Relaxed structures from a DFT study of the etch step (*Si)Si(OH)3 + H2O(g) + NH3(g) → *SiH + NH3(g) + Si(OH)4(g) (H2O breaking the last Si-Si back bond, with NH3 as the proton's relay; once the site has reacted with 2 H2O) on Si(100)-(2×1), with one H on each dimer atom

They can include metastable forms and reference structures, such as a clean host or a free molecule. Learned potentials proposed many of the starting structures, and made any amorphous part.

A slab (H24OSi56), relaxed in r2SCAN+rVV10 with the first 32 atoms held:
81
Lattice="10.8715 0 0 0 10.8715 0 0 0 25" pbc="T T F"
H 0.806 0.806 6.005
H 6.239 0.804 6
H 1.912 1.912 6.005
H 7.35 1.914 6
H 3.524 3.524 6.005
H 8.957 3.522 6
H 4.63 4.63 6.005
H 10.068 4.632 6
H 0.804 6.239 6
H 6.242 6.242 6.005
H 7.348 7.348 6.005
H 1.914 7.35 6
H 3.522 8.957 6
H 8.959 8.959 6.005
H 4.632 10.068 6
H 10.066 10.066 6.005
Si 0 0 6.928
Si 5.436 0 6.928
Si 2.718 2.718 6.928
Si 8.154 2.718 6.928
Si 0 5.436 6.928
Si 5.436 5.436 6.928
Si 2.718 8.154 6.928
Si 8.154 8.154 6.928
Si 4.077 1.359 8.287
Si 9.513 1.359 8.287
Si 1.359 4.077 8.287
Si 6.795 4.077 8.287
Si 4.077 6.795 8.287
Si 9.513 6.795 8.287
Si 1.359 9.513 8.287
Si 6.795 9.513 8.287
Si 8.131 0.023 9.643
Si 5.461 2.694 9.643
Si 10.848 2.742 9.643
Si 8.174 5.414 9.643
Si 2.695 5.459 9.643
Si 0.024 8.13 9.643
Si 5.412 8.176 9.643
Si 2.741 10.85 9.643
Si 1.36 1.361 10.919
Si 4.079 4.076 10.915
Si 6.791 6.793 10.921
Si 9.513 9.513 10.918
Si 6.796 1.358 11.085
Si 9.51 4.077 11.081
Si 1.359 6.795 11.084
Si 4.077 9.513 11.082
Si 0.002 0 12.233
Si 2.726 2.717 12.233
Si 5.434 5.429 12.239
Si 8.154 8.152 12.233
Si 8.156 2.718 12.485
Si 10.868 5.435 12.48
Si 2.718 8.155 12.483
Si 5.438 10.867 12.484
Si 9.59 1.281 13.726
Si 4.008 1.432 13.725
Si 1.438 4.006 13.715
Si 6.72 4.147 13.73
Si 4.152 6.723 13.727
Si 9.436 6.869 13.724
Si 6.873 9.433 13.726
Si 1.283 9.588 13.725
Si 2.216 0.505 14.94
Si 0.516 2.21 14.934
Si 4.926 3.224 14.943
Si 3.219 4.946 14.95
Si 7.646 5.941 14.945
Si 5.945 7.645 14.948
Si 10.367 8.657 14.945
Si 8.664 10.361 14.944
H 2.589 0.133 16.338
H 0.145 2.592 16.332
H 5.297 2.848 16.341
H 8.028 5.565 16.339
H 5.57 8.026 16.341
H 10.745 8.28 16.339
H 8.286 10.738 16.339
O 2.813 5.471 16.471
H 2.3 4.869 17.016

A slab (H26O2Si56), relaxed in r2SCAN+rVV10 with the first 32 atoms held:
84
Lattice="10.8715 0 0 0 10.8715 0 0 0 25" pbc="T T F"
H 0.806 0.806 6.005
H 6.239 0.804 6
H 1.912 1.912 6.005
H 7.35 1.914 6
H 3.524 3.524 6.005
H 8.957 3.522 6
H 4.63 4.63 6.005
H 10.068 4.632 6
H 0.804 6.239 6
H 6.242 6.242 6.005
H 7.348 7.348 6.005
H 1.914 7.35 6
H 3.522 8.957 6
H 8.959 8.959 6.005
H 4.632 10.068 6
H 10.066 10.066 6.005
Si 0 0 6.928
Si 5.436 0 6.928
Si 2.718 2.718 6.928
Si 8.154 2.718 6.928
Si 0 5.436 6.928
Si 5.436 5.436 6.928
Si 2.718 8.154 6.928
Si 8.154 8.154 6.928
Si 4.077 1.359 8.287
Si 9.513 1.359 8.287
Si 1.359 4.077 8.287
Si 6.795 4.077 8.287
Si 4.077 6.795 8.287
Si 9.513 6.795 8.287
Si 1.359 9.513 8.287
Si 6.795 9.513 8.287
Si 8.131 0.023 9.643
Si -0.001 2.734 9.645
Si 5.46 2.692 9.644
Si 8.158 5.421 9.64
Si 2.693 5.461 9.646
Si 0.022 8.131 9.642
Si 5.418 8.158 9.644
Si 2.733 10.866 9.642
Si 4.075 4.075 10.918
Si 9.513 9.514 10.917
Si 1.389 1.382 10.963
Si 9.515 4.081 11.033
Si 6.77 6.766 10.958
Si 4.071 9.51 11.04
Si 6.794 1.357 11.086
Si 1.356 6.8 11.085
Si 0.007 0.004 12.235
Si 8.143 8.153 12.23
Si 2.761 2.759 12.303
Si 5.399 5.389 12.296
Si 8.186 2.735 12.444
Si 10.837 5.434 12.448
Si 5.411 10.845 12.45
Si 2.72 8.185 12.46
Si 9.587 1.29 13.709
Si 1.377 4.025 13.721
Si 6.763 4.121 13.735
Si 4.132 6.759 13.723
Si 9.433 6.879 13.717
Si 6.858 9.44 13.711
Si 1.282 9.594 13.732
Si 4.027 1.398 13.75
Si 0.494 2.211 14.947
Si 7.652 5.945 14.942
Si 5.945 7.652 14.942
Si 10.347 8.68 14.932
Si 8.649 10.372 14.915
Si 2.206 0.508 14.96
Si 5.652 2.509 15.04
Si 2.654 5.487 15.033
H 6.699 1.47 15.273
O 1.717 6.664 15.723
O 3.332 4.552 16.208
H 0.107 2.583 16.341
H 8.031 5.589 16.346
H 5.576 8.023 16.341
H 8.295 10.728 16.322
H 2.56 0.131 16.36
H 5.238 2.957 16.39
H 1.052 6.387 16.361
H 10.636 8.362 16.361
H 3.992 4.951 16.782

A slab (H26O2Si56), relaxed in r2SCAN+rVV10 with the first 32 atoms held:
84
Lattice="10.8715 0 0 0 10.8715 0 0 0 25" pbc="T T F"
H 0.806 0.806 6.005
H 6.239 0.804 6
H 1.912 1.912 6.005
H 7.35 1.914 6
H 3.524 3.524 6.005
H 8.957 3.522 6
H 4.63 4.63 6.005
H 10.068 4.632 6
H 0.804 6.239 6
H 6.242 6.242 6.005
H 7.348 7.348 6.005
H 1.914 7.35 6
H 3.522 8.957 6
H 8.959 8.959 6.005
H 4.632 10.068 6
H 10.066 10.066 6.005
Si 0 0 6.928
Si 5.436 0 6.928
Si 2.718 2.718 6.928
Si 8.154 2.718 6.928
Si 0 5.436 6.928
Si 5.436 5.436 6.928
Si 2.718 8.154 6.928
Si 8.154 8.154 6.928
Si 4.077 1.359 8.287
Si 9.513 1.359 8.287
Si 1.359 4.077 8.287
Si 6.795 4.077 8.287
Si 4.077 6.795 8.287
Si 9.513 6.795 8.287
Si 1.359 9.513 8.287
Si 6.795 9.513 8.287
Si 8.126 0.027 9.643
Si 0.001 2.732 9.643
Si 5.46 2.694 9.647
Si 8.159 5.419 9.641
Si 2.694 5.46 9.646
Si 0.022 8.133 9.64
Si 5.421 8.154 9.644
Si 2.736 10.865 9.642
Si 4.076 4.077 10.922
Si 9.511 9.515 10.912
Si 1.396 1.387 10.964
Si 9.514 4.076 11.033
Si 6.765 6.759 10.964
Si 4.078 9.511 11.036
Si 6.794 1.36 11.091
Si 1.356 6.8 11.08
Si 0.002 0.011 12.223
Si 8.144 8.151 12.224
Si 2.765 2.761 12.312
Si 5.389 5.392 12.313
Si 10.839 5.43 12.442
Si 2.726 8.185 12.448
Si 8.183 2.739 12.45
Si 5.413 10.845 12.454
Si 9.593 1.293 13.711
Si 1.379 4.034 13.725
Si 4.113 6.765 13.737
Si 9.427 6.866 13.705
Si 6.863 9.434 13.709
Si 1.29 9.605 13.705
Si 4.033 1.399 13.76
Si 6.757 4.122 13.751
Si 0.498 2.217 14.948
Si 7.649 5.949 14.95
Si 5.941 7.654 14.943
Si 10.349 8.678 14.892
Si 8.654 10.374 14.917
Si 2.203 0.511 14.957
Si 5.699 2.46 15.037
H 6.761 1.406 15.086
Si 2.705 5.426 15.075
H 1.366 7.102 15.904
O 3.57 4.378 16.004
O 1.863 6.321 16.167
H 0.109 2.582 16.342
H 8.038 5.597 16.348
H 5.583 8.038 16.342
H 10.728 8.305 16.294
H 8.316 10.71 16.33
H 2.552 0.112 16.353
H 5.417 2.762 16.459
H 3.963 4.727 16.809

A slab (H26O2Si56), relaxed in r2SCAN+rVV10 with the first 32 atoms held:
84
Lattice="10.8715 0 0 0 10.8715 0 0 0 25" pbc="T T F"
H 0.806 0.806 6.005
H 6.239 0.804 6
H 1.912 1.912 6.005
H 7.35 1.914 6
H 3.524 3.524 6.005
H 8.957 3.522 6
H 4.63 4.63 6.005
H 10.068 4.632 6
H 0.804 6.239 6
H 6.242 6.242 6.005
H 7.348 7.348 6.005
H 1.914 7.35 6
H 3.522 8.957 6
H 8.959 8.959 6.005
H 4.632 10.068 6
H 10.066 10.066 6.005
Si 0 0 6.928
Si 5.436 0 6.928
Si 2.718 2.718 6.928
Si 8.154 2.718 6.928
Si 0 5.436 6.928
Si 5.436 5.436 6.928
Si 2.718 8.154 6.928
Si 8.154 8.154 6.928
Si 4.077 1.359 8.287
Si 9.513 1.359 8.287
Si 1.359 4.077 8.287
Si 6.795 4.077 8.287
Si 4.077 6.795 8.287
Si 9.513 6.795 8.287
Si 1.359 9.513 8.287
Si 6.795 9.513 8.287
Si 8.132 0.022 9.642
Si 5.461 2.692 9.644
Si 10.868 2.734 9.644
Si 8.161 5.42 9.642
Si 2.691 5.463 9.646
Si 0.023 8.131 9.644
Si 5.419 8.157 9.644
Si 2.733 10.866 9.642
Si 4.076 4.076 10.914
Si 9.513 9.513 10.918
Si 1.386 1.382 10.96
Si 9.521 4.086 11.04
Si 6.772 6.767 10.96
Si 4.067 9.506 11.039
Si 6.797 1.357 11.082
Si 1.356 6.798 11.088
Si 0.006 0.004 12.235
Si 8.149 8.149 12.233
Si 2.756 2.761 12.296
Si 5.393 5.395 12.294
Si 8.19 2.733 12.441
Si 5.42 10.836 12.441
Si 10.847 5.432 12.464
Si 2.72 8.181 12.463
Si 9.589 1.293 13.71
Si 4.018 1.382 13.722
Si 1.402 4.027 13.74
Si 6.771 4.134 13.722
Si 4.133 6.757 13.732
Si 9.436 6.878 13.727
Si 6.86 9.437 13.71
Si 1.276 9.589 13.732
Si 0.499 2.212 14.946
Si 5.943 7.656 14.948
Si 10.343 8.682 14.941
Si 8.648 10.376 14.912
Si 2.205 0.503 14.954
Si 5.612 2.54 15
Si 7.65 5.95 14.95
Si 2.641 5.529 15.08
H 6.616 1.533 15.449
O 1.603 6.677 15.653
H 0.116 2.575 16.343
H 5.079 3.076 16.291
H 8.027 5.576 16.346
H 5.577 8.037 16.344
H 8.281 10.743 16.311
H 2.58 0.131 16.35
H 3.876 4.137 16.396
H 10.625 8.389 16.375
O 3.253 4.871 16.453
H 1.258 6.527 16.539

A slab (H28O3Si56), relaxed in r2SCAN+rVV10 with the first 32 atoms held:
87
Lattice="10.8715 0 0 0 10.8715 0 0 0 25" pbc="T T F"
H 0.806 0.806 6.005
H 6.239 0.804 6
H 1.912 1.912 6.005
H 7.35 1.914 6
H 3.524 3.524 6.005
H 8.957 3.522 6
H 4.63 4.63 6.005
H 10.068 4.632 6
H 0.804 6.239 6
H 6.242 6.242 6.005
H 7.348 7.348 6.005
H 1.914 7.35 6
H 3.522 8.957 6
H 8.959 8.959 6.005
H 4.632 10.068 6
H 10.066 10.066 6.005
Si 0 0 6.928
Si 5.436 0 6.928
Si 2.718 2.718 6.928
Si 8.154 2.718 6.928
Si 0 5.436 6.928
Si 5.436 5.436 6.928
Si 2.718 8.154 6.928
Si 8.154 8.154 6.928
Si 4.077 1.359 8.287
Si 9.513 1.359 8.287
Si 1.359 4.077 8.287
Si 6.795 4.077 8.287
Si 4.077 6.795 8.287
Si 9.513 6.795 8.287
Si 1.359 9.513 8.287
Si 6.795 9.513 8.287
Si 8.13 0.021 9.64
Si 0.001 2.734 9.648
Si 5.448 2.693 9.645
Si 8.176 5.414 9.621
Si 2.692 5.457 9.647
Si 0.026 8.12 9.641
Si 5.413 8.169 9.64
Si 2.728 0.007 9.665
Si 4.079 4.087 10.93
Si 6.816 6.793 10.905
Si 9.522 9.514 10.904
Si 1.4 1.426 11.002
Si 9.51 4.074 11.033
Si 6.779 1.349 11.075
Si 1.344 6.776 11.091
Si 4.055 9.494 11.063
Si 5.474 5.418 12.215
Si 8.154 8.163 12.226
Si 0.017 10.865 12.218
Si 8.175 2.714 12.427
Si 2.757 2.83 12.382
Si 10.816 5.42 12.466
Si 2.708 8.134 12.481
Si 5.404 10.845 12.456
Si 9.54 1.231 13.672
Si 6.78 4.14 13.69
Si 4.211 6.731 13.663
Si 9.419 6.872 13.722
Si 6.834 9.416 13.709
Si 1.275 9.571 13.722
Si 4.017 1.401 13.757
Si 1.298 4.038 13.831
H 3.564 5.631 14.428
Si 2.189 0.485 14.95
Si 0.425 2.123 14.906
Si 5.943 7.63 14.949
Si 10.32 8.685 14.919
Si 8.604 10.357 14.914
Si 5.504 2.698 15.03
Si 7.652 5.937 14.951
O 1.962 6.804 15.746
H 6.436 1.801 15.774
Si 1.567 5.212 15.861
H 4.818 3.498 16.09
H 0.024 2.427 16.316
H 8.016 5.556 16.346
H 1.418 7.369 16.308
H 5.541 8.017 16.332
H 10.645 8.369 16.346
H 8.258 10.753 16.31
H 2.531 0.119 16.356
O 0.055 5.278 16.503
H 3.352 4.064 16.641
H 10.573 4.454 16.847
O 2.486 4.379 16.921

A slab (H28O3Si56), relaxed in r2SCAN+rVV10 with the first 32 atoms held:
87
Lattice="10.8715 0 0 0 10.8715 0 0 0 25" pbc="T T F"
H 0.806 0.806 6.005
H 6.239 0.804 6
H 1.912 1.912 6.005
H 7.35 1.914 6
H 3.524 3.524 6.005
H 8.957 3.522 6
H 4.63 4.63 6.005
H 10.068 4.632 6
H 0.804 6.239 6
H 6.242 6.242 6.005
H 7.348 7.348 6.005
H 1.914 7.35 6
H 3.522 8.957 6
H 8.959 8.959 6.005
H 4.632 10.068 6
H 10.066 10.066 6.005
Si 0 0 6.928
Si 5.436 0 6.928
Si 2.718 2.718 6.928
Si 8.154 2.718 6.928
Si 0 5.436 6.928
Si 5.436 5.436 6.928
Si 2.718 8.154 6.928
Si 8.154 8.154 6.928
Si 4.077 1.359 8.287
Si 9.513 1.359 8.287
Si 1.359 4.077 8.287
Si 6.795 4.077 8.287
Si 4.077 6.795 8.287
Si 9.513 6.795 8.287
Si 1.359 9.513 8.287
Si 6.795 9.513 8.287
Si 8.128 0.023 9.639
Si 0.003 2.733 9.648
Si 5.448 2.693 9.647
Si 8.177 5.413 9.622
Si 2.692 5.457 9.647
Si 0.026 8.121 9.64
Si 5.414 8.168 9.64
Si 2.729 0.007 9.665
Si 4.078 4.087 10.931
Si 6.814 6.79 10.907
Si 9.522 9.515 10.901
Si 1.404 1.429 11.004
Si 9.51 4.071 11.033
Si 6.779 1.348 11.077
Si 1.344 6.775 11.09
Si 4.057 9.496 11.061
Si 5.471 5.417 12.218
Si 8.154 8.163 12.222
Si 0.016 10.866 12.215
Si 8.172 2.718 12.428
Si 2.764 2.827 12.388
Si 10.817 5.418 12.465
Si 2.709 8.137 12.475
Si 5.401 10.847 12.459
Si 9.538 1.232 13.67
Si 6.769 4.132 13.697
Si 4.205 6.732 13.66
Si 9.417 6.87 13.717
Si 6.832 9.416 13.704
Si 1.28 9.576 13.716
Si 4.029 1.408 13.769
Si 1.299 4.035 13.83
H 3.543 5.642 14.421
Si 2.196 0.486 14.948
Si 0.428 2.118 14.902
Si 7.647 5.935 14.942
Si 5.94 7.629 14.944
Si 10.321 8.685 14.905
Si 8.606 10.355 14.91
Si 5.511 2.694 15.06
H 6.486 1.766 15.709
Si 1.569 5.205 15.857
O 2.033 6.78 15.912
H 4.818 3.445 16.135
H 1.34 7.372 16.233
H 0.021 2.436 16.31
H 8.016 5.556 16.338
H 5.547 8.018 16.33
H 10.662 8.352 16.327
H 8.264 10.743 16.31
H 2.526 0.11 16.355
O 0.042 5.293 16.473
H 10.451 4.461 16.606
O 2.571 4.292 16.773
H 2.941 4.699 17.561

A slab (H28O3Si56), relaxed in r2SCAN+rVV10 with the first 32 atoms held:
87
Lattice="10.8715 0 0 0 10.8715 0 0 0 25" pbc="T T F"
H 0.806 0.806 6.005
H 6.239 0.804 6
H 1.912 1.912 6.005
H 7.35 1.914 6
H 3.524 3.524 6.005
H 8.957 3.522 6
H 4.63 4.63 6.005
H 10.068 4.632 6
H 0.804 6.239 6
H 6.242 6.242 6.005
H 7.348 7.348 6.005
H 1.914 7.35 6
H 3.522 8.957 6
H 8.959 8.959 6.005
H 4.632 10.068 6
H 10.066 10.066 6.005
Si 0 0 6.928
Si 5.436 0 6.928
Si 2.718 2.718 6.928
Si 8.154 2.718 6.928
Si 0 5.436 6.928
Si 5.436 5.436 6.928
Si 2.718 8.154 6.928
Si 8.154 8.154 6.928
Si 4.077 1.359 8.287
Si 9.513 1.359 8.287
Si 1.359 4.077 8.287
Si 6.795 4.077 8.287
Si 4.077 6.795 8.287
Si 9.513 6.795 8.287
Si 1.359 9.513 8.287
Si 6.795 9.513 8.287
Si 8.131 0.022 9.64
Si 5.45 2.691 9.643
Si 8.178 5.412 9.623
Si 2.692 5.458 9.645
Si 0.024 8.121 9.639
Si 5.414 8.168 9.64
Si 2.726 0.012 9.664
Si 0 2.734 9.652
Si 4.077 4.082 10.926
Si 6.817 6.791 10.906
Si 9.523 9.515 10.904
Si 1.398 1.426 11.009
Si 9.509 4.071 11.041
Si 6.785 1.352 11.075
Si 1.339 6.773 11.087
Si 4.057 9.503 11.054
Si 5.483 5.4 12.209
Si 8.156 8.161 12.225
Si 0.017 10.86 12.226
Si 8.174 2.713 12.44
Si 2.762 2.83 12.388
Si 5.408 10.849 12.45
Si 10.818 5.418 12.474
Si 2.702 8.147 12.459
Si 4.214 6.743 13.614
Si 9.541 1.225 13.681
Si 6.768 4.127 13.71
Si 9.418 6.872 13.725
Si 6.841 9.426 13.701
Si 1.273 9.56 13.732
Si 4.032 1.401 13.753
Si 1.306 4.037 13.842
H 3.52 5.693 14.41
Si 2.201 0.482 14.935
Si 0.431 2.117 14.909
Si 7.641 5.939 14.945
Si 5.939 7.635 14.92
Si 10.331 8.668 14.944
Si 8.613 10.346 14.921
Si 5.45 2.734 15.064
H 6.371 1.858 15.847
Si 1.51 5.181 15.904
H 4.668 3.548 16.034
O 1.98 6.748 16.043
H 2.916 6.902 16.197
H 2.545 0.128 16.346
H 0.069 2.419 16.327
O 10.78 5.231 16.263
H 5.506 8.01 16.302
H 8.248 10.75 16.311
H 7.981 5.589 16.355
H 10.648 8.338 16.363
H 10.503 5.956 16.832
O 2.419 4.375 17.003
H 2.329 3.42 17.052

A slab (H28O3Si56), relaxed in r2SCAN+rVV10 with the first 32 atoms held:
87
Lattice="10.8715 0 0 0 10.8715 0 0 0 27.5" pbc="T T F"
H 0.806 0.806 6.005
H 6.239 0.804 6
H 1.912 1.912 6.005
H 7.35 1.914 6
H 3.524 3.524 6.005
H 8.957 3.522 6
H 4.63 4.63 6.005
H 10.068 4.632 6
H 0.804 6.239 6
H 6.242 6.242 6.005
H 7.348 7.348 6.005
H 1.914 7.35 6
H 3.522 8.957 6
H 8.959 8.959 6.005
H 4.632 10.068 6
H 10.066 10.066 6.005
Si 0 0 6.928
Si 5.436 0 6.928
Si 2.718 2.718 6.928
Si 8.154 2.718 6.928
Si 0 5.436 6.928
Si 5.436 5.436 6.928
Si 2.718 8.154 6.928
Si 8.154 8.154 6.928
Si 4.077 1.359 8.287
Si 9.513 1.359 8.287
Si 1.359 4.077 8.287
Si 6.795 4.077 8.287
Si 4.077 6.795 8.287
Si 9.513 6.795 8.287
Si 1.359 9.513 8.287
Si 6.795 9.513 8.287
Si 8.13 0.021 9.639
Si 0.001 2.734 9.648
Si 5.448 2.692 9.645
Si 8.177 5.414 9.621
Si 2.692 5.457 9.646
Si 0.026 8.12 9.64
Si 5.414 8.169 9.64
Si 2.728 0.006 9.665
Si 4.08 4.087 10.93
Si 6.817 6.793 10.904
Si 9.523 9.514 10.903
Si 1.4 1.426 11.001
Si 9.51 4.073 11.032
Si 6.78 1.348 11.075
Si 1.344 6.775 11.091
Si 4.054 9.493 11.063
Si 5.474 5.419 12.214
Si 8.154 8.162 12.225
Si 0.017 10.866 12.217
Si 8.175 2.714 12.427
Si 2.758 2.83 12.381
Si 10.816 5.419 12.466
Si 2.707 8.134 12.48
Si 5.404 10.845 12.456
Si 9.54 1.23 13.671
Si 6.78 4.14 13.689
Si 4.21 6.73 13.661
Si 9.419 6.872 13.722
Si 6.833 9.415 13.707
Si 1.274 9.571 13.72
Si 4.017 1.4 13.757
Si 1.298 4.035 13.83
H 3.563 5.628 14.424
Si 2.189 0.483 14.948
Si 0.426 2.122 14.905
Si 5.942 7.629 14.949
Si 10.32 8.685 14.917
Si 8.604 10.356 14.912
Si 5.503 2.7 15.029
Si 7.651 5.937 14.95
O 1.958 6.806 15.736
H 6.435 1.805 15.775
Si 1.565 5.215 15.857
H 4.814 3.502 16.085
H 0.026 2.428 16.316
H 8.014 5.553 16.345
H 1.41 7.375 16.291
H 5.541 8.018 16.331
H 10.647 8.367 16.344
H 8.257 10.753 16.308
H 2.532 0.116 16.354
O 0.051 5.281 16.494
H 3.351 4.078 16.649
H 10.569 4.458 16.843
O 2.481 4.389 16.924

A slab (H33NO4Si56), relaxed in r2SCAN+rVV10 with the first 32 atoms held:
94
Lattice="10.8715 0 0 0 10.8715 0 0 0 27.5" pbc="T T F"
H 0.806 0.806 6.005
H 6.239 0.804 6
H 1.912 1.912 6.005
H 7.35 1.914 6
H 3.524 3.524 6.005
H 8.957 3.522 6
H 4.63 4.63 6.005
H 10.068 4.632 6
H 0.804 6.239 6
H 6.242 6.242 6.005
H 7.348 7.348 6.005
H 1.914 7.35 6
H 3.522 8.957 6
H 8.959 8.959 6.005
H 4.632 10.068 6
H 10.066 10.066 6.005
Si 0 0 6.928
Si 5.436 0 6.928
Si 2.718 2.718 6.928
Si 8.154 2.718 6.928
Si 0 5.436 6.928
Si 5.436 5.436 6.928
Si 2.718 8.154 6.928
Si 8.154 8.154 6.928
Si 4.077 1.359 8.287
Si 9.513 1.359 8.287
Si 1.359 4.077 8.287
Si 6.795 4.077 8.287
Si 4.077 6.795 8.287
Si 9.513 6.795 8.287
Si 1.359 9.513 8.287
Si 6.795 9.513 8.287
Si 8.131 0.021 9.641
Si 0.002 2.732 9.649
Si 5.448 2.693 9.645
Si 8.179 5.412 9.618
Si 2.69 5.459 9.647
Si 0.025 8.122 9.642
Si 5.414 8.169 9.64
Si 2.729 0.005 9.666
Si 4.081 4.091 10.927
Si 6.825 6.796 10.899
Si 9.526 9.517 10.908
Si 1.401 1.425 11.003
Si 9.507 4.072 11.032
Si 6.778 1.347 11.075
Si 1.342 6.776 11.093
Si 4.049 9.488 11.064
Si 5.482 5.425 12.204
Si 8.158 8.163 12.228
Si 0.022 10.863 12.228
Si 8.175 2.711 12.427
Si 2.757 2.834 12.378
Si 10.808 5.421 12.464
Si 2.702 8.133 12.489
Si 5.4 10.843 12.454
Si 9.534 1.226 13.675
Si 6.779 4.142 13.685
Si 4.209 6.719 13.653
Si 9.424 6.88 13.73
Si 6.832 9.419 13.704
Si 1.271 9.565 13.739
Si 4.011 1.401 13.751
Si 1.288 4.034 13.822
H 3.604 5.587 14.402
Si 0.425 2.121 14.899
Si 7.652 5.936 14.945
Si 5.94 7.626 14.935
Si 8.612 10.341 14.911
Si 2.191 0.485 14.952
Si 5.501 2.697 15.018
Si 10.334 8.669 14.956
O 1.85 6.865 15.551
H 6.433 1.804 15.768
Si 1.545 5.296 15.8
H 4.809 3.483 16.088
H 0.035 2.436 16.314
H 8.005 5.551 16.344
H 2.079 7.463 16.319
H 5.542 8.019 16.321
H 8.24 10.755 16.298
H 2.54 0.148 16.362
H 10.62 8.365 16.385
H 3.333 4.115 16.484
O 0.064 5.266 16.517
H 10.615 4.394 16.765
O 2.581 4.581 16.872
O 2.585 8.409 17.53
H 3.159 7.796 18.076
H 1.864 8.691 18.099
H 5.07 6.565 18.225
H 3.682 5.698 18.261
N 4.158 6.504 18.663
H 4.307 6.323 19.648

A slab (H33NO4Si56), relaxed in r2SCAN+rVV10 with the first 32 atoms held:
94
Lattice="10.8715 0 0 0 10.8715 0 0 0 27.5" pbc="T T F"
H 0.806 0.806 6.005
H 6.239 0.804 6
H 1.912 1.912 6.005
H 7.35 1.914 6
H 3.524 3.524 6.005
H 8.957 3.522 6
H 4.63 4.63 6.005
H 10.068 4.632 6
H 0.804 6.239 6
H 6.242 6.242 6.005
H 7.348 7.348 6.005
H 1.914 7.35 6
H 3.522 8.957 6
H 8.959 8.959 6.005
H 4.632 10.068 6
H 10.066 10.066 6.005
Si 0 0 6.928
Si 5.436 0 6.928
Si 2.718 2.718 6.928
Si 8.154 2.718 6.928
Si 0 5.436 6.928
Si 5.436 5.436 6.928
Si 2.718 8.154 6.928
Si 8.154 8.154 6.928
Si 4.077 1.359 8.287
Si 9.513 1.359 8.287
Si 1.359 4.077 8.287
Si 6.795 4.077 8.287
Si 4.077 6.795 8.287
Si 9.513 6.795 8.287
Si 1.359 9.513 8.287
Si 6.795 9.513 8.287
Si 8.132 0.021 9.64
Si 5.449 2.694 9.644
Si 8.177 5.412 9.62
Si 2.69 5.458 9.647
Si 0.027 8.121 9.64
Si 5.414 8.168 9.641
Si 2.728 0.007 9.665
Si 0 2.733 9.651
Si 4.083 4.091 10.927
Si 6.822 6.795 10.904
Si 9.529 9.516 10.904
Si 1.401 1.426 11.005
Si 9.504 4.072 11.036
Si 6.782 1.35 11.073
Si 1.339 6.772 11.092
Si 4.05 9.49 11.062
Si 5.476 5.424 12.211
Si 8.167 8.159 12.223
Si 0.021 10.862 12.227
Si 8.169 2.716 12.437
Si 2.763 2.832 12.378
Si 5.406 10.845 12.445
Si 10.808 5.418 12.469
Si 2.701 8.132 12.481
Si 9.53 1.222 13.677
Si 4.031 1.404 13.746
Si 6.763 4.138 13.699
Si 4.198 6.723 13.657
Si 9.424 6.879 13.737
Si 6.843 9.425 13.686
Si 1.263 9.552 13.734
Si 1.302 4.036 13.826
H 3.576 5.618 14.428
Si 2.204 0.474 14.923
Si 0.437 2.11 14.884
Si 7.639 5.944 14.942
Si 5.938 7.644 14.913
Si 8.613 10.336 14.915
Si 10.335 8.664 14.971
Si 5.45 2.74 15.052
O 1.851 6.833 15.677
H 6.373 1.868 15.839
Si 1.465 5.28 15.829
H 4.668 3.545 16.033
H 2.547 0.142 16.344
H 0.075 2.423 16.31
H 5.56 8.062 16.297
H 8.23 10.752 16.298
O 10.777 5.259 16.365
H 7.97 5.573 16.35
H 2.199 7.373 16.449
H 10.631 8.368 16.396
H 10.371 4.398 16.496
O 2.474 4.593 16.946
H 2.394 3.644 17.069
H 3.287 8.999 17.317
O 2.858 8.202 17.642
H 4.091 5.499 17.884
H 5.55 6.247 17.956
H 3.591 7.593 17.952
N 4.615 6.241 18.345
H 4.696 5.994 19.324
